Relaxed crystal structures

Cu6CrO8Cl (Fm-3m), relaxed in r2SCAN:
{"group": "Fm-3m", "cell": {"a": 8.963}, "sites": [["Cu", "24d", 0, 0.25, 0.25], ["Cr", "4a", 0, 0, 0], ["Cl", "4b", 0.5, 0.5, 0.5], ["O", "32f", 0.1358, 0.1358, 0.1358]]}

NiCrO3 (R-3), relaxed in r2SCAN:
{"group": "R-3", "cell": {"a": 4.908, "c": 13.55}, "sites": [["Ni", "6c", 0, 0, 0.3512], ["Cr", "6c", 0, 0, 0.1498], ["O", "18f", 0.3143, 0.0134, 0.2462]]}

Sr2CrOsO6 (R-3), relaxed in PBE+U:
{"group": "R-3", "cell": {"a": 5.588, "c": 13.543}, "sites": [["Sr", "6c", 0, 0, 0.2499], ["Cr", "3a", 0, 0, 0], ["Os", "3b", 0, 0, 0.5], ["O", "18f", 0.5409, -0.0016, 0.2497]]}

CrMoO3 (R3c), relaxed in r2SCAN:
{"group": "R3c", "cell": {"a": 5.081, "c": 14.224}, "sites": [["Cr", "6a", 0, 0, 0.347], ["Mo", "6a", 0, 0, 0.1573], ["O", "18b", 0.3258, 0.0237, 0.2541]]}
